Relaxed structures from a DFT study of Ni(iPr-amd) adsorbed on Al/Ni-terminated NiAl(110)

They can include metastable forms and reference structures, such as a clean host or a free molecule. Learned potentials proposed many of the starting structures, and made any amorphous part.

A slab (Al56C8H17N2Ni57), relaxed in rev-vdW-DF2 with the first 56 atoms held:
140
Lattice="14.112 0 0 -4.704 11.6418 0 0 0 25" pbc="T T F"
Ni 0 0 6
Ni 7.056 0 6
Al 4.704 0.832 6
Al 11.76 0.832 6
Ni 2.352 1.663 6
Ni 9.408 1.663 6
Al 0 2.495 6
Al 7.056 2.495 6
Ni 4.704 3.326 6
Ni 11.76 3.326 6
Al 2.352 4.158 6
Al 9.408 4.158 6
Ni 0 4.989 6
Ni 7.056 4.989 6
Al -2.352 5.821 6
Al 4.704 5.821 6
Ni 2.352 6.652 6
Ni 9.408 6.652 6
Al 0 7.484 6
Al 7.056 7.484 6
Ni -2.352 8.316 6
Ni 4.704 8.316 6
Al 2.352 9.147 6
Al 9.408 9.147 6
Ni 0 9.979 6
Ni 7.056 9.979 6
Al -2.352 10.81 6
Al 4.704 10.81 6
Ni 3.528 0 8.037
Ni 10.584 0 8.037
Al 1.176 0.832 8.037
Al 8.232 0.832 8.037
Ni 5.88 1.663 8.037
Ni 12.936 1.663 8.037
Al 3.528 2.495 8.037
Al 10.584 2.495 8.037
Ni 1.176 3.326 8.037
Ni 8.232 3.326 8.037
Al -1.176 4.158 8.037
Al 5.88 4.158 8.037
Ni 3.528 4.989 8.037
Ni 10.584 4.989 8.037
Al 1.176 5.821 8.037
Al 8.232 5.821 8.037
Ni -1.176 6.652 8.037
Ni 5.88 6.652 8.037
Al 3.528 7.484 8.037
Al 10.584 7.484 8.037
Ni 1.176 8.316 8.037
Ni 8.232 8.316 8.037
Al -1.176 9.147 8.037
Al 5.88 9.147 8.037
Ni -3.528 9.979 8.037
Ni 3.528 9.979 8.037
Al 1.176 10.81 8.037
Al 8.232 10.81 8.037
Ni -0.004 0.01 10.05
Ni 9.4 1.661 10.042
Ni 4.731 3.325 10.026
Al 2.395 4.181 10.008
Ni 7.056 4.987 10.046
Ni 9.41 6.651 10.046
Ni -2.355 8.317 10.035
Ni 4.706 8.318 10.03
Ni -0.007 9.982 10.038
Ni 7.053 9.972 10.042
Ni 2.344 11.639 10.047
Al 4.698 0.83 10.076
Al 11.746 0.823 10.056
Ni 2.34 1.663 10.052
Al -0.009 2.497 10.119
Al 7.06 2.49 10.071
Ni 11.76 3.323 10.051
Al 9.404 4.154 10.07
Ni 0.022 4.987 10.095
Al -2.348 5.817 10.066
Al 4.71 5.828 10.058
Ni 2.334 6.654 10.065
Al -0.002 7.479 10.071
Al 7.058 7.482 10.07
Al 2.347 9.146 10.07
Al 9.407 9.15 10.079
Al -2.36 10.816 10.072
Al 4.698 10.808 10.068
Ni 1.373 3.441 11.932
Ni 3.503 0.006 12.001
Ni 12.826 1.596 12.043
Ni 5.891 1.657 11.997
Ni 8.219 3.326 11.998
Ni 3.53 5.016 11.979
Ni 10.563 4.997 11.988
Ni -1.156 6.644 11.982
Ni 5.877 6.645 11.992
Ni 1.175 8.269 11.993
Ni 8.226 8.306 12
Ni -3.531 10.002 12.002
Ni 3.524 9.979 11.995
Ni 5.864 11.632 11.993
Al 8.226 0.825 12.2
Al 1.137 0.888 12.208
Al 3.58 2.497 12.181
Al 10.545 2.494 12.207
Al -1.227 4.154 12.182
Al 5.873 4.161 12.201
Al 8.226 5.82 12.2
Al 3.541 7.483 12.151
Al 10.595 7.492 12.192
Al -1.183 9.145 12.183
Al 5.872 9.14 12.197
Al 1.161 10.795 12.187
Al 8.219 10.788 12.196
Al 1.141 5.738 12.716
Ni 0.061 2.82 13.667
H 1.151 7.809 14.072
N 1.098 5.852 14.665
H -0.424 1.107 15.07
C 1.207 7.283 15.062
H 3.384 7.159 15.178
H 2.171 1.333 15.257
N 0.622 3.627 15.269
H -0.932 7.536 15.276
H 2.718 8.796 15.372
C 0.989 4.872 15.586
C 2.561 7.736 15.628
C -0.012 7.809 15.816
H 0.038 8.908 15.871
C -0.467 1.576 16.074
C 2.048 1.843 16.227
H 12.674 2.081 16.17
C 0.691 2.554 16.29
H 2.88 2.555 16.333
H 2.646 7.65 16.721
H 13.693 0.757 16.808
H -0.088 7.425 16.843
H 2.129 1.089 17.024
C 1.298 5.165 17.042
H 1.604 6.194 17.2
H 0.566 2.978 17.297
H 2.114 4.517 17.393
H 0.42 4.968 17.675

A slab (Al56C8H17N2Ni57), relaxed in rev-vdW-DF2 with the first 56 atoms held:
140
Lattice="14.112 0 0 -4.704 11.6418 0 0 0 25" pbc="T T F"
Ni 0 0 6
Ni 7.056 0 6
Al 4.704 0.832 6
Al 11.76 0.832 6
Ni 2.352 1.663 6
Ni 9.408 1.663 6
Al 0 2.495 6
Al 7.056 2.495 6
Ni 4.704 3.326 6
Ni 11.76 3.326 6
Al 2.352 4.158 6
Al 9.408 4.158 6
Ni 0 4.989 6
Ni 7.056 4.989 6
Al -2.352 5.821 6
Al 4.704 5.821 6
Ni 2.352 6.652 6
Ni 9.408 6.652 6
Al 0 7.484 6
Al 7.056 7.484 6
Ni -2.352 8.316 6
Ni 4.704 8.316 6
Al 2.352 9.147 6
Al 9.408 9.147 6
Ni 0 9.979 6
Ni 7.056 9.979 6
Al -2.352 10.81 6
Al 4.704 10.81 6
Ni 3.528 0 8.037
Ni 10.584 0 8.037
Al 1.176 0.832 8.037
Al 8.232 0.832 8.037
Ni 5.88 1.663 8.037
Ni 12.936 1.663 8.037
Al 3.528 2.495 8.037
Al 10.584 2.495 8.037
Ni 1.176 3.326 8.037
Ni 8.232 3.326 8.037
Al -1.176 4.158 8.037
Al 5.88 4.158 8.037
Ni 3.528 4.989 8.037
Ni 10.584 4.989 8.037
Al 1.176 5.821 8.037
Al 8.232 5.821 8.037
Ni -1.176 6.652 8.037
Ni 5.88 6.652 8.037
Al 3.528 7.484 8.037
Al 10.584 7.484 8.037
Ni 1.176 8.316 8.037
Ni 8.232 8.316 8.037
Al -1.176 9.147 8.037
Al 5.88 9.147 8.037
Ni -3.528 9.979 8.037
Ni 3.528 9.979 8.037
Al 1.176 10.81 8.037
Al 8.232 10.81 8.037
Ni 7.068 0.001 10.039
Al 4.723 0.845 10.045
Ni 9.414 1.659 10.047
Ni 4.712 3.337 10.037
Ni 11.766 3.322 10.046
Ni 0.002 4.988 10.046
Ni 7.057 4.989 10.045
Ni 9.401 6.642 10.038
Ni 2.346 6.655 10.047
Ni 4.699 8.318 10.045
Al 9.393 9.135 10.049
Ni 7.049 9.976 10.042
Al 11.766 0.831 10.075
Ni 2.35 1.65 10.055
Al 0.006 2.49 10.073
Al 7.066 2.499 10.065
Al 2.353 4.156 10.075
Al 9.411 4.153 10.072
Al -2.351 5.819 10.074
Al 4.702 5.825 10.072
Al -0.005 7.489 10.072
Al 7.045 7.478 10.062
Ni -2.349 8.322 10.054
Al 2.347 9.147 10.075
Ni -0.011 9.979 10.053
Al -2.355 10.805 10.094
Al 4.706 10.809 10.073
Ni -4.692 11.639 10.061
Ni 3.588 0.041 11.981
Ni 5.904 1.679 11.985
Ni 12.957 1.66 12
Ni 1.178 3.312 11.998
Ni 8.235 3.323 12.001
Ni 3.532 5 11.999
Ni 10.582 4.979 12
Ni -1.176 6.667 11.997
Ni 5.878 6.654 11.998
Ni 1.152 8.318 12.001
Ni 8.203 8.295 11.979
Ni -3.592 9.928 12.012
Ni 3.531 9.979 11.997
Ni 5.88 11.641 11.999
Al 8.238 0.831 12.204
Al 3.536 2.512 12.17
Al 10.595 2.489 12.2
Al -1.172 4.161 12.201
Al 5.883 4.162 12.204
Al 1.173 5.818 12.2
Al 8.229 5.814 12.204
Al 3.518 7.49 12.2
Al 10.576 7.467 12.165
Al 5.872 9.146 12.205
Al 1.191 10.81 12.169
Al 8.22 10.81 12.181
Al 1.199 0.803 12.278
Al -1.201 9.18 12.28
Ni -2.344 10.837 13.863
H 4.878 1.08 14.485
H 8.838 9.03 14.657
H 11.012 7.658 14.957
N 3.353 0.027 15.32
H 1.142 10.601 15.355
C 4.609 0.744 15.504
N -3.052 10.329 15.617
C 8.861 9.265 15.733
H 6.721 0.419 15.877
H 3.614 2.632 15.921
H 8.398 10.252 15.878
C -3.151 7.892 16.033
C 1.069 11.508 15.976
C 10.299 9.259 16.243
C -2.016 10.934 16.213
C 4.434 2.024 16.332
H 5.359 2.619 16.291
H 8.257 8.509 16.257
H -2.121 7.875 16.421
H 10.386 7.094 16.528
H 0.97 11.195 17.025
H 10.271 9.457 17.332
H 4.21 1.819 17.389
C -1.683 10.777 17.672
H -1.274 9.774 17.869
H -0.951 11.518 18
H -2.59 10.89 18.283

A slab (Al56C8H17N2Ni57), relaxed in rev-vdW-DF2 with the first 56 atoms held:
140
Lattice="14.112 0 0 -4.704 11.6418 0 0 0 25" pbc="T T F"
Ni 0 0 6
Ni 7.056 0 6
Al 4.704 0.832 6
Al 11.76 0.832 6
Ni 2.352 1.663 6
Ni 9.408 1.663 6
Al 0 2.495 6
Al 7.056 2.495 6
Ni 4.704 3.326 6
Ni 11.76 3.326 6
Al 2.352 4.158 6
Al 9.408 4.158 6
Ni 0 4.989 6
Ni 7.056 4.989 6
Al -2.352 5.821 6
Al 4.704 5.821 6
Ni 2.352 6.652 6
Ni 9.408 6.652 6
Al 0 7.484 6
Al 7.056 7.484 6
Ni -2.352 8.316 6
Ni 4.704 8.316 6
Al 2.352 9.147 6
Al 9.408 9.147 6
Ni 0 9.979 6
Ni 7.056 9.979 6
Al -2.352 10.81 6
Al 4.704 10.81 6
Ni 3.528 0 8.037
Ni 10.584 0 8.037
Al 1.176 0.832 8.037
Al 8.232 0.832 8.037
Ni 5.88 1.663 8.037
Ni 12.936 1.663 8.037
Al 3.528 2.495 8.037
Al 10.584 2.495 8.037
Ni 1.176 3.326 8.037
Ni 8.232 3.326 8.037
Al -1.176 4.158 8.037
Al 5.88 4.158 8.037
Ni 3.528 4.989 8.037
Ni 10.584 4.989 8.037
Al 1.176 5.821 8.037
Al 8.232 5.821 8.037
Ni -1.176 6.652 8.037
Ni 5.88 6.652 8.037
Al 3.528 7.484 8.037
Al 10.584 7.484 8.037
Ni 1.176 8.316 8.037
Ni 8.232 8.316 8.037
Al -1.176 9.147 8.037
Al 5.88 9.147 8.037
Ni -3.528 9.979 8.037
Ni 3.528 9.979 8.037
Al 1.176 10.81 8.037
Al 8.232 10.81 8.037
Ni 14.103 0 10.049
Ni 2.374 1.662 10.029
Al 0.04 2.518 10.008
Ni 4.701 3.324 10.046
Ni 7.057 4.988 10.046
Ni 2.354 6.654 10.03
Ni 9.406 6.656 10.035
Ni -2.358 8.32 10.037
Ni 4.702 8.309 10.042
Ni -0.008 9.975 10.047
Ni 7.056 9.99 10.05
Ni 2.342 11.639 10.04
Al 4.706 0.827 10.07
Al 11.753 0.834 10.12
Ni 9.408 1.661 10.051
Al 7.05 2.491 10.068
Ni 11.78 3.325 10.092
Al 2.354 4.163 10.064
Al 9.41 4.157 10.066
Ni -0.017 4.991 10.059
Al 4.705 5.819 10.071
Al 11.76 5.816 10.071
Al -0.004 7.483 10.071
Al 7.056 7.488 10.079
Al 2.347 9.144 10.069
Al 9.401 9.155 10.072
Al -2.357 10.809 10.077
Al 4.691 10.802 10.056
Ni 13.134 1.779 11.934
Ni 5.862 1.664 11.998
Ni 8.205 3.335 11.986
Ni 1.157 3.351 11.989
Ni 3.525 4.983 11.993
Ni 10.604 4.986 11.981
Ni -1.172 6.599 11.994
Ni 5.874 6.644 11.999
Ni 1.172 8.314 11.996
Ni 8.232 8.342 12.002
Ni -3.55 9.983 12
Ni 3.515 9.971 11.995
Ni -1.167 11.637 11.997
Ni 5.771 11.573 12.039
Al 1.189 5.816 12.149
Al 1.222 0.831 12.192
Al 8.188 0.831 12.199
Al 3.514 2.5 12.199
Al 10.522 2.499 12.174
Al 5.871 4.158 12.2
Al 8.243 5.83 12.192
Al 3.52 7.478 12.197
Al 10.582 7.481 12.183
Al -1.19 9.13 12.186
Al 5.869 9.125 12.193
Al 1.169 10.803 12.2
Al 8.199 10.872 12.213
Al -1.235 4.065 12.749
Ni 11.787 1.185 13.663
H -1.003 6.127 14.071
N -1.372 4.213 14.697
C -1.082 5.624 15.073
H 6.434 11.089 15.051
H 1.065 5.299 15.152
H 10.934 6.152 15.193
N 11.96 2.075 15.3
H 9.376 1.207 15.59
C 12.386 3.3 15.624
H 0.543 6.934 15.625
C 0.294 5.864 15.7
C -2.243 6.37 15.733
H -2.058 7.454 15.662
H 8.028 11.156 15.867
C 6.955 11.365 15.989
C 11.408 1.188 16.354
C 9.907 1.453 16.524
H 9.705 2.509 16.754
H 0.363 5.578 16.759
H -2.394 6.128 16.794
H 6.558 10.705 16.776
C 12.503 3.629 17.1
H 9.492 0.833 17.333
H 11.915 1.373 17.313
H -1.2 4.619 17.276
H -0.938 2.903 17.583
H 11.528 3.567 17.604

A slab (Al56C8H17N2Ni57), relaxed in rev-vdW-DF2 with the first 56 atoms held:
140
Lattice="14.112 0 0 -4.704 11.6418 0 0 0 25" pbc="T T F"
Ni 0 0 6
Ni 7.056 0 6
Al 4.704 0.832 6
Al 11.76 0.832 6
Ni 2.352 1.663 6
Ni 9.408 1.663 6
Al 0 2.495 6
Al 7.056 2.495 6
Ni 4.704 3.326 6
Ni 11.76 3.326 6
Al 2.352 4.158 6
Al 9.408 4.158 6
Ni 0 4.989 6
Ni 7.056 4.989 6
Al -2.352 5.821 6
Al 4.704 5.821 6
Ni 2.352 6.652 6
Ni 9.408 6.652 6
Al 0 7.484 6
Al 7.056 7.484 6
Ni -2.352 8.316 6
Ni 4.704 8.316 6
Al 2.352 9.147 6
Al 9.408 9.147 6
Ni 0 9.979 6
Ni 7.056 9.979 6
Al -2.352 10.81 6
Al 4.704 10.81 6
Ni 3.528 0 8.037
Ni 10.584 0 8.037
Al 1.176 0.832 8.037
Al 8.232 0.832 8.037
Ni 5.88 1.663 8.037
Ni 12.936 1.663 8.037
Al 3.528 2.495 8.037
Al 10.584 2.495 8.037
Ni 1.176 3.326 8.037
Ni 8.232 3.326 8.037
Al -1.176 4.158 8.037
Al 5.88 4.158 8.037
Ni 3.528 4.989 8.037
Ni 10.584 4.989 8.037
Al 1.176 5.821 8.037
Al 8.232 5.821 8.037
Ni -1.176 6.652 8.037
Ni 5.88 6.652 8.037
Al 3.528 7.484 8.037
Al 10.584 7.484 8.037
Ni 1.176 8.316 8.037
Ni 8.232 8.316 8.037
Al -1.176 9.147 8.037
Al 5.88 9.147 8.037
Ni -3.528 9.979 8.037
Ni 3.528 9.979 8.037
Al 1.176 10.81 8.037
Al 8.232 10.81 8.037
Ni 9.407 1.664 10.046
Ni 11.763 3.329 10.046
Al 2.313 4.135 10.009
Ni -0.021 4.99 10.03
Ni 2.362 6.653 10.049
Ni 9.418 6.655 10.039
Ni -2.343 8.319 10.046
Ni 0.006 9.974 10.036
Ni 7.058 9.985 10.042
Ni 2.353 11.638 10.036
Ni 9.405 11.64 10.029
Al 4.704 0.836 10.071
Al 11.759 0.833 10.071
Ni 2.369 1.662 10.059
Al -0.002 2.49 10.064
Al 7.054 2.495 10.067
Ni 4.685 3.327 10.091
Al 9.415 4.162 10.068
Ni 7.056 4.991 10.051
Al -2.353 5.825 10.07
Al 4.71 5.818 10.12
Al 0.006 7.485 10.077
Al 7.069 7.492 10.056
Ni 4.703 8.303 10.05
Al 2.359 9.139 10.072
Al 9.413 9.149 10.069
Al -2.348 10.811 10.071
Al 4.703 10.806 10.08
Ni 3.334 4.875 11.937
Ni 10.59 0.007 11.999
Ni 3.523 0.053 11.993
Ni 5.858 1.664 11.982
Ni 12.939 1.669 11.993
Ni 1.198 3.301 11.989
Ni 8.26 3.317 11.986
Ni 10.603 4.988 11.997
Ni -1.184 6.656 11.998
Ni 5.987 6.72 12.038
Ni 1.198 8.311 12.001
Ni 8.245 8.323 11.995
Ni -3.524 9.98 11.995
Ni 3.527 9.951 12.002
Al 1.161 0.835 12.145
Al 8.221 0.822 12.192
Al 10.593 2.494 12.2
Al -1.161 4.152 12.199
Al 5.942 4.151 12.172
Al 1.131 5.821 12.193
Al 8.277 5.822 12.196
Al 3.561 7.42 12.221
Al 10.591 7.491 12.199
Al -1.162 9.164 12.186
Al 5.891 9.168 12.192
Al 1.177 10.812 12.185
Al 8.239 10.816 12.197
Al 3.59 2.586 12.75
Ni 4.685 5.458 13.669
H 3.275 0.534 14.074
N 3.714 2.433 14.699
H 5.545 7.111 15.03
C 3.366 1.036 15.076
H 1.232 1.44 15.13
H 5.442 0.433 15.229
N 4.571 4.543 15.297
H 7.216 5.237 15.497
C 4.111 3.33 15.623
H -3.014 11.437 15.639
C 4.489 0.24 15.746
C 1.978 0.857 15.695
H -0.437 10.807 15.652
H 3.986 7.142 15.915
C 5.048 6.863 15.989
C 5.218 5.383 16.335
C 6.704 5.019 16.448
H 1.913 1.167 16.747
H 6.845 3.95 16.663
H 4.625 0.457 16.814
H 5.52 7.49 16.76
C 4.01 2.998 17.1
H 7.187 5.603 17.245
H 3.522 2.045 17.28
H 4.736 5.222 17.312
H 5.001 2.972 17.575
H 3.417 3.773 17.608
